Relaxed surfaces of CoMn9Ge4 (I222)

Miller indices refer to the conventional cell with roughly a = 11.9 Å, b = 6.2 Å, c = 5.4 Å. A slab's termination, or an adsorbate's site, needn't be the most stable one. Unless it was free, the lattice is the bulk crystal's, which may come from another functional.

A (110) slab (3 Co, 12 Ge and 27 Mn atoms, net moment 10.3 μB), relaxed in r2SCAN:
42
Lattice="5.2859 0 0 2.6429 6.6696 0 0 0 29.8925" pbc="T T F"
Mn 4.005 3.29 7.141
Ge 6.622 3.539 7.076
Mn 1.333 1.1 8.028
Mn 2.702 5.447 8.109
Ge 3.976 0.949 8.177
Mn 5.361 5.349 8.273
Co 5.292 2.929 9.412
Mn 2.604 2.959 9.364
Ge 3.984 4.928 10.352
Mn 2.649 0.504 10.514
Mn 5.264 0.546 10.461
Mn 6.63 4.825 10.705
Ge 1.292 2.416 11.618
Mn 3.939 2.736 11.677
Mn 3.936 6.075 12.639
Ge 6.58 6.39 12.713
Mn 6.597 3.983 13.67
Mn 2.628 1.599 13.784
Mn 5.265 1.624 13.771
Ge 3.96 3.869 13.987
Mn 2.599 5.883 14.946
Co 5.239 5.883 14.946
Ge 1.317 1.227 15.905
Mn 2.622 3.472 16.121
Mn 5.271 3.498 16.109
Mn 3.954 1.114 16.223
Ge 6.58 5.376 17.179
Mn 3.936 5.691 17.253
Mn 1.296 2.361 18.216
Ge 3.935 2.681 18.275
Mn 3.987 0.271 19.187
Mn 2.621 4.551 19.431
Mn 5.292 4.592 19.379
Ge 1.341 0.169 19.54
Mn 5.247 2.137 20.529
Co 2.649 2.168 20.481
Mn 5.361 6.418 21.619
Ge 6.619 4.148 21.715
Mn 2.702 6.32 21.783
Mn 3.976 3.996 21.864
Ge 3.979 1.558 22.816
Mn 1.362 1.806 22.752

A (100) slab (4 Co, 16 Ge and 36 Mn atoms, net moment 14.2 μB), relaxed in r2SCAN:
56
Lattice="5.2859 0 0 0 12.5282 0 0 0 26.057" pbc="T T F"
Mn 2.643 0 6.898
Co 0 0 7.415
Ge 1.304 1.829 8.196
Mn 3.947 2.031 8.158
Mn 1.339 10.497 8.158
Ge 3.982 10.699 8.196
Mn 1.315 4.459 8.277
Mn 3.97 8.069 8.277
Ge 3.951 4.587 8.438
Ge 1.335 7.941 8.438
Mn 2.643 0 9.745
Mn 0 0 9.794
Mn 0 6.264 9.793
Mn 2.643 6.264 9.782
Mn 5.265 3.135 10.217
Mn 0.021 9.393 10.217
Mn 2.624 3.105 10.278
Mn 2.662 9.423 10.278
Ge 3.935 1.391 11.623
Ge 1.334 4.86 11.617
Ge 3.952 7.668 11.617
Ge 1.35 11.137 11.623
Mn 1.304 1.154 11.859
Mn 3.96 5.102 11.859
Mn 1.326 7.426 11.859
Mn 3.982 11.374 11.859
Mn 0 3.135 13.029
Co 2.643 3.122 13.029
Mn 0 9.394 13.029
Co 2.643 9.406 13.029
Mn 3.982 1.154 14.198
Mn 1.326 5.102 14.198
Mn 3.96 7.426 14.198
Mn 1.304 11.374 14.198
Ge 1.35 1.391 14.434
Ge 3.952 4.86 14.44
Ge 1.334 7.668 14.44
Ge 3.935 11.137 14.434
Mn 0.021 3.135 15.84
Mn 2.662 3.105 15.779
Mn 2.624 9.423 15.779
Mn 5.265 9.393 15.84
Mn 0 0 16.263
Mn 2.643 0 16.312
Mn 0 6.264 16.264
Mn 2.643 6.264 16.275
Ge 1.335 4.587 17.619
Ge 3.951 7.941 17.619
Mn 3.97 4.459 17.78
Mn 1.315 8.069 17.78
Ge 3.982 1.829 17.861
Mn 1.339 2.031 17.899
Mn 3.947 10.497 17.899
Ge 1.304 10.699 17.861
Co 0 0 18.642
Mn 2.643 0 19.159

A (101) slab (3 Co, 12 Ge and 27 Mn atoms, net moment 20.6 μB), relaxed in r2SCAN with the first 14 atoms held:
42
Lattice="6.2641 0 0 -3.132 6.4544 0 0 0 28.1343" pbc="T T F"
Ge 1.388 2.458 11.962
Mn -1.162 2.707 12.089
Mn 0 0.271 12.443
Mn 3.132 0.768 12.666
Mn 1.162 4.79 13.024
Ge -1.388 5.05 13.126
Mn 3.132 3.208 13.761
Ge 4.876 1.366 14.395
Mn 1.162 1.626 14.497
Mn 3.132 5.648 14.856
Mn 0 6.145 15.079
Mn -1.162 3.709 15.433
Ge 1.388 3.958 15.559
Co 3.132 2.126 16.172
Ge 1.448 4.583 7.013
Mn -0.115 2.395 7.371
Mn 3.239 2.832 7.439
Mn -0.988 4.891 7.383
Mn 4.229 0.37 8.178
Ge 1.71 0.813 8.188
Mn 3.126 5.349 8.82
Mn 1.158 3.768 9.538
Ge -1.388 3.565 9.588
Mn -0.029 1.397 10.017
Mn 3.146 1.874 10.191
Mn -1.173 5.929 10.554
Ge 1.392 6.057 10.728
Co 3.129 4.275 11.344
Mn 5.056 0.511 16.777
Ge 1.393 0.322 16.859
Mn 3.131 4.632 17.456
Mn 0.027 4.934 17.503
Mn 1.293 2.695 18.019
Ge 4.88 2.818 18.02
Mn 3.221 0.983 18.536
Mn -0.112 0.678 19.115
Ge 1.338 5.348 19.734
Mn -1.314 5.523 19.715
Mn 3.143 3.523 20.042
Mn -0.109 3.222 20.41
Co 4.344 1.407 20.579
Ge 1.771 1.465 20.678

A (112) slab (5 Co, 20 Ge and 45 Mn atoms, net moment 27.8 μB), relaxed in r2SCAN with the first 24 atoms held:
70
Lattice="7.1742 0 0 -0.2425 11.3968 0 0 0 25.4507" pbc="T T F"
Mn 0.244 2.61 10.87
Mn 3.714 8.311 10.871
Mn 4.817 3.697 11.005
Ge 1.432 9.362 11.157
Ge 0.623 5.001 11.909
Mn 4.42 10.662 12.042
Mn 2.058 0.348 12.173
Mn 5.528 6.049 12.174
Ge 6.672 0.815 12.463
Mn 2.83 6.182 12.502
Mn 4.253 1.777 12.715
Co 0.545 7.475 12.715
Mn 1.97 3.069 12.924
Ge 5.309 8.431 12.944
Mn 6.449 3.205 13.256
Mn 2.736 8.901 13.255
Mn 0.135 9.987 13.389
Ge 4.167 4.256 13.541
Ge 3.115 11.292 14.294
Mn -0.019 5.555 14.427
Mn 1.089 0.943 14.559
Mn 4.55 6.639 14.558
Ge 1.99 7.106 14.848
Mn 5.564 1.076 14.887
Ge 2.675 3.857 7.181
Mn 3.798 10.405 7.233
Mn 0.392 4.706 7.42
Mn 6.498 9.473 7.457
Ge 1.325 11.093 7.574
Mn 6.256 0.62 7.772
Mn 4.755 4.975 7.824
Ge 0.085 7.146 8.002
Mn 3.908 1.831 8.09
Co 2.429 6.22 8.052
Mn 4.589 7.731 8.23
Mn 1.325 2.056 8.439
Mn 2.014 8.799 8.572
Ge 6.11 3.003 8.674
Ge 5.089 10.119 9.558
Mn 2.001 4.324 9.733
Mn 6.494 5.435 9.788
Mn 2.819 11.13 9.805
Mn 0.159 11.277 10.028
Ge 3.95 5.961 10.085
Co 5.244 1.171 10.308
Mn 1.509 6.875 10.32
Mn 6.426 8.126 10.423
Ge 2.855 2.111 10.581
Co 3.271 2.34 15.109
Mn 6.765 8.076 15.089
Ge 0.883 3.289 15.322
Mn 4.386 9.363 15.369
Mn 1.759 9.527 15.607
Mn 5.456 3.773 15.667
Mn 2.843 4.901 15.806
Ge 6.654 10.551 15.896
Ge 5.903 6.307 16.79
Mn 2.707 0.409 16.85
Mn 3.578 7.198 17.041
Mn 0.073 1.484 17.141
Ge 4.706 2.059 17.43
Mn 0.971 7.465 17.435
Co 5.753 8.701 17.364
Mn 0.168 4.402 17.537
Mn 2.394 2.961 17.566
Ge 3.055 9.478 17.895
Mn 5.058 11.019 17.886
Mn 4.593 4.581 18.169
Mn 0.539 10.156 18.192
Ge 2.259 5.436 18.394
